Relaxed structures: Pnnm PtGe2(010) on Cmc21 Si2N2O(100)

5 cells of PtGe2(010) on 3 of Si2N2O(100), with [100] along [010]; the film is strained by −1.0% and −4.7% in the plane and +2.5% along its normal. The learned potential PET-MAD placed the film on the substrate, for up to three pairs of terminations. DFT then relaxed up to 6 Å on each side of the interface, with the rest of the substrate held and the rest of the film rigid, and the same atoms of each slab alone.

The interface (40 Ge, 60 N, 30 O, 20 Pt and 60 Si atoms), relaxed in r2SCAN+rVV10:
210
Lattice="0 5.4893 0 -14.5465 0 0 0 0 48" pbc="T T F"
O -14.207 1.614 6.583
O -9.358 1.614 6.583
O -4.509 1.614 6.583
Si -14.489 1.877 8.052
Si -9.64 1.877 8.052
Si -4.791 1.877 8.052
N -11.33 2.065 8.624
N -6.482 2.065 8.624
N -1.633 2.065 8.624
N -13.787 3.452 8.648
Si -12.147 3.494 8.61
N -8.938 3.452 8.648
Si -7.298 3.494 8.61
N -4.09 3.452 8.648
Si -2.449 3.494 8.61
N -11.344 4.841 9.142
N -6.495 4.841 9.142
N -1.646 4.841 9.142
N -13.801 0.736 9.24
N -8.952 0.736 9.24
N -4.103 0.736 9.24
Si -12.135 0.851 9.542
Si -7.286 0.851 9.542
Si -2.437 0.851 9.542
Si -14.516 4.72 9.55
Si -9.667 4.72 9.55
Si -4.818 4.72 9.55
O -11.84 1.145 11.115
O -6.991 1.145 11.115
O -2.143 1.145 11.115
O -14.323 4.321 11.115
O -9.474 4.321 11.115
O -4.625 4.321 11.115
Si -12.123 0.83 12.684
Si -7.274 0.83 12.684
Si -2.425 0.83 12.684
Si -9.699 4.659 12.684
Si -4.85 4.659 12.684
Si -0.001 4.659 12.684
N -13.797 0.682 13.047
N -8.948 0.682 13.047
N -4.1 0.682 13.047
N -11.373 4.807 13.047
N -6.524 4.807 13.047
N -1.675 4.807 13.047
N -11.373 2.062 13.623
N -6.524 2.062 13.623
N -1.675 2.062 13.623
N -13.797 3.427 13.623
N -8.948 3.427 13.623
N -4.1 3.427 13.623
Si -9.699 1.915 13.986
Si -4.85 1.915 13.986
Si -0.001 1.915 13.986
Si -12.123 3.575 13.986
Si -7.274 3.575 13.986
Si -2.425 3.575 13.986
O -14.292 1.574 15.554
O -9.443 1.574 15.554
O -4.594 1.574 15.554
O -11.867 3.915 15.554
O -7.019 3.915 15.554
O -2.17 3.915 15.554
Si -9.699 1.915 17.121
Si -4.85 1.915 17.121
Si -0.001 1.915 17.121
Si -12.123 3.575 17.121
Si -7.274 3.575 17.121
Si -2.425 3.575 17.121
N -11.373 2.062 17.484
N -6.524 2.062 17.484
N -1.675 2.062 17.484
N -13.797 3.427 17.484
N -8.948 3.427 17.484
N -4.1 3.427 17.484
N -13.797 0.682 18.06
N -8.948 0.682 18.06
N -4.1 0.682 18.06
N -11.373 4.807 18.06
N -6.524 4.807 18.06
N -1.675 4.807 18.06
Si -12.123 0.83 18.423
Si -7.274 0.83 18.423
Si -2.425 0.83 18.423
Si -9.699 4.659 18.423
Si -4.85 4.659 18.423
Si -0.001 4.659 18.423
O -11.867 1.171 19.991
O -7.019 1.171 19.991
O -2.17 1.171 19.991
O -14.292 4.319 19.991
O -9.443 4.319 19.991
O -4.594 4.319 19.991
Si -12.123 0.83 21.559
Si -7.274 0.83 21.559
Si -2.425 0.83 21.559
Si -9.699 4.659 21.559
Si -4.85 4.659 21.559
Si -0.001 4.659 21.559
N -13.797 0.682 21.921
N -8.948 0.682 21.921
N -4.1 0.682 21.921
N -11.373 4.807 21.921
N -6.524 4.807 21.921
N -1.675 4.807 21.921
N -11.373 2.062 22.498
N -6.524 2.062 22.498
N -1.675 2.062 22.498
N -13.797 3.427 22.498
N -8.948 3.427 22.498
N -4.1 3.427 22.498
Si -9.699 1.915 22.86
Si -4.85 1.915 22.86
Si -0.001 1.915 22.86
Si -12.123 3.575 22.86
Si -7.274 3.575 22.86
Si -2.425 3.575 22.86
O -14.288 1.614 24.43
O -9.395 1.553 24.411
O -4.57 1.638 24.437
O -11.884 3.913 24.423
O -7.01 3.888 24.427
O -2.205 3.871 24.451
Si -9.659 1.848 25.983
Si -14.502 1.913 26.009
Si -4.809 1.906 26.021
Si -12.077 3.533 25.988
Si -7.245 3.527 25.991
Si -2.382 3.538 26.036
N -11.327 2.021 26.303
N -6.486 2.026 26.377
N -1.622 2.034 26.41
N -8.903 3.35 26.382
N -13.736 3.401 26.436
N -4.047 3.394 26.505
N -8.937 0.591 26.906
N -4.028 0.641 26.867
N -13.703 0.672 26.863
N -11.313 4.749 26.899
N -6.493 4.776 26.885
N -1.58 4.765 26.925
Si -12.033 0.782 27.251
Si -7.273 0.778 27.271
Si -2.37 0.765 27.301
Si -14.452 4.69 27.34
Si -9.66 4.559 27.381
Si -4.844 4.69 27.351
O -11.714 1.046 28.816
O -2.178 0.912 28.9
O -7.11 1.022 28.861
Pt -9.482 3.879 29.601
Ge -14.013 4.905 29.768
Ge -4.955 4.935 29.797
Ge -11.219 5.381 30.172
Ge -7.745 5.373 30.182
Ge -2.207 5.195 30.294
Pt -12.488 3.292 30.898
Pt -6.473 3.297 30.913
Pt -3.615 3.247 30.977
Pt -0.799 3.24 30.978
Ge -13.868 1.322 31.57
Ge -5.093 1.334 31.59
Ge -10.757 1.715 31.782
Ge -8.212 1.716 31.781
Ge -2.207 1.444 31.909
Ge -12.316 4.117 33.209
Ge -9.48 4.149 33.169
Ge -6.641 4.122 33.219
Ge -3.661 4.104 33.297
Ge -0.753 4.101 33.295
Pt -13.802 0.446 33.958
Pt -5.154 0.451 33.966
Pt -10.91 0.553 34.044
Pt -8.055 0.553 34.044
Pt -2.204 0.513 34.119
Ge -12.42 2.337 34.897
Ge -6.542 2.335 34.9
Ge -3.703 2.298 34.936
Ge -0.705 2.296 34.936
Ge -9.481 2.403 34.904
Ge -13.843 5.062 36.358
Ge -10.933 5.062 36.358
Ge -8.024 5.062 36.358
Ge -5.115 5.062 36.358
Ge -2.205 5.062 36.358
Pt -12.389 3.233 37.24
Pt -9.479 3.233 37.24
Pt -6.57 3.233 37.24
Pt -3.661 3.233 37.24
Pt -0.751 3.233 37.24
Ge -13.842 1.354 38.046
Ge -10.933 1.354 38.046
Ge -8.023 1.354 38.046
Ge -5.114 1.354 38.046
Ge -2.205 1.354 38.046
Ge -12.385 4.094 39.617
Ge -9.476 4.094 39.617
Ge -6.566 4.094 39.617
Ge -3.657 4.094 39.617
Ge -0.748 4.094 39.617
Pt -13.844 0.529 40.333
Pt -10.934 0.529 40.333
Pt -8.025 0.529 40.333
Pt -5.116 0.529 40.333
Pt -2.207 0.529 40.333
Ge -12.388 2.348 41.426
Ge -9.479 2.348 41.426
Ge -6.569 2.348 41.426
Ge -3.66 2.348 41.426
Ge -0.751 2.348 41.426

The strained slab of Pnnm PtGe2(010) alone (40 Ge and 20 Pt atoms), relaxed in r2SCAN+rVV10:
60
Lattice="0 5.4893 0 -14.5465 0 0 0 0 25.6" pbc="T T F"
Ge -13.881 5.14 7.037
Ge -11.152 5.126 7.006
Ge -4.894 5.126 7.005
Ge -2.164 5.14 7.038
Ge -8.023 4.943 7.815
Pt -0.75 3.316 8.145
Pt -12.56 3.315 8.181
Pt -9.829 3.342 8.182
Pt -6.216 3.342 8.182
Pt -3.486 3.315 8.18
Ge -13.882 1.332 8.848
Ge -2.164 1.333 8.848
Ge -11.078 1.333 8.854
Ge -4.968 1.333 8.854
Ge -8.023 1.726 8.864
Ge -0.751 4.114 10.433
Ge -12.404 4.117 10.456
Ge -9.508 4.146 10.46
Ge -6.54 4.146 10.46
Ge -3.644 4.117 10.456
Pt -13.859 0.493 11.227
Pt -10.961 0.509 11.235
Pt -8.024 0.535 11.168
Pt -5.087 0.509 11.235
Pt -2.19 0.493 11.227
Ge -12.408 2.328 12.123
Ge -9.493 2.334 12.102
Ge -6.556 2.334 12.102
Ge -3.642 2.329 12.123
Ge -0.751 2.334 12.115
Ge -13.846 5.079 13.555
Ge -10.937 5.079 13.555
Ge -8.027 5.079 13.555
Ge -5.118 5.079 13.555
Ge -2.209 5.079 13.555
Pt -12.392 3.25 14.437
Pt -9.483 3.25 14.437
Pt -6.574 3.25 14.437
Pt -3.664 3.25 14.437
Pt -0.755 3.25 14.437
Ge -13.845 1.371 15.243
Ge -10.936 1.371 15.243
Ge -8.027 1.371 15.243
Ge -5.117 1.371 15.243
Ge -2.208 1.371 15.243
Ge -12.389 4.111 16.814
Ge -9.479 4.111 16.814
Ge -6.57 4.111 16.814
Ge -3.661 4.111 16.814
Ge -0.751 4.111 16.814
Pt -13.847 0.546 17.53
Pt -10.938 0.546 17.53
Pt -8.029 0.546 17.53
Pt -5.119 0.546 17.53
Pt -2.21 0.546 17.53
Ge -12.392 2.365 18.624
Ge -9.482 2.365 18.624
Ge -6.573 2.365 18.624
Ge -3.664 2.365 18.624
Ge -0.754 2.365 18.624
